Relaxed crystal structures

EuTiO3 (Pm-3m), relaxed in PBE:
{"group": "Pm-3m", "cell": {"a": 3.926}, "sites": [["Eu", "1a", 0, 0, 0], ["Ti", "1b", 0.5, 0.5, 0.5], ["O", "3c", 0, 0.5, 0.5]]}

TiO2 (P42/mnm), relaxed in PBE:
{"group": "P4_2/mnm", "cell": {"a": 4.644, "c": 2.964}, "sites": [["Ti", "2a", 0, 0, 0], ["O", "4f", 0.3051, 0.3051, 0]]}

TiTaO4 (Cmmm), relaxed in PBE:
{"group": "Cmmm", "cell": {"a": 6.81, "b": 6.668, "c": 3.023}, "sites": [["Ti", "2a", 0, 0, 0], ["Ta", "2c", 0.5, 0, 0.5], ["O", "4g", 0.3014, 0, 0], ["O", "4j", 0, 0.1987, 0.5]]}

TiTaO4 (Cmmm), no spin, relaxed in PBE:
{"group": "Cmmm", "cell": {"a": 6.816, "b": 6.674, "c": 3.007}, "sites": [["Ti", "2a", 0, 0, 0], ["Ta", "2c", 0.5, 0, 0.5], ["O", "4g", 0.2993, 0, 0], ["O", "4j", 0, 0.1983, 0.5]]}

TiO (C2/m), relaxed in PBE:
{"group": "C2/m", "cell": {"a": 9.327, "b": 4.165, "c": 5.846, "beta": 107.36}, "sites": [["Ti", "2c", 0, 0, 0.5], ["Ti", "4i", 0.3378, 0, 0.1734], ["Ti", "4i", 0.3511, 0, 0.6749], ["O", "2b", 0, 0.5, 0], ["O", "4i", 0.1714, 0, 0.3442], ["O", "4i", 0.1727, 0, 0.8315]]}

Ti2CO (R-3m), relaxed in PBE:
{"group": "R-3m", "cell": {"a": 3.037, "c": 15.196}, "sites": [["C", "3a", 0, 0, 0], ["O", "3b", 0, 0, 0.5], ["Ti", "6c", 0, 0, 0.2577]]}

Ti2CO (P4/mmm), no spin, relaxed in PBE:
{"group": "P4/mmm", "cell": {"a": 3.041, "c": 4.301}, "sites": [["C", "1a", 0, 0, 0], ["O", "1d", 0.5, 0.5, 0.5], ["Ti", "1c", 0.5, 0.5, 0], ["Ti", "1b", 0, 0, 0.5]]}

Ti2ON (P4/mmm), relaxed in PBE:
{"group": "P4/mmm", "cell": {"a": 3.014, "c": 4.264}, "sites": [["N", "1a", 0, 0, 0], ["O", "1d", 0.5, 0.5, 0.5], ["Ti", "1c", 0.5, 0.5, 0], ["Ti", "1b", 0, 0, 0.5]]}

Ti5ON4 (I4/m), relaxed in PBE:
{"group": "I4/m", "cell": {"a": 6.744, "c": 4.252}, "sites": [["O", "2a", 0, 0, 0], ["N", "8h", 0.1996, 0.3959, 0], ["Ti", "2b", 0, 0, 0.5], ["Ti", "8h", 0.3139, 0.1086, 0]]}

Ti4ON3 (Pm-3m), relaxed in PBE:
{"group": "Pm-3m", "cell": {"a": 4.255}, "sites": [["O", "1a", 0, 0, 0], ["N", "3c", 0, 0.5, 0.5], ["Ti", "1b", 0.5, 0.5, 0.5], ["Ti", "3d", 0.5, 0, 0]]}

Ti5ON4 (I4/mmm), relaxed in PBE:
{"group": "I4/mmm", "cell": {"a": 3.006, "c": 21.316}, "sites": [["O", "2a", 0, 0, 0], ["Ti", "2b", 0, 0, 0.5], ["Ti", "4e", 0, 0, 0.1039], ["N", "4e", 0, 0, 0.2009], ["Ti", "4e", 0, 0, 0.3009], ["N", "4e", 0, 0, 0.4008]]}
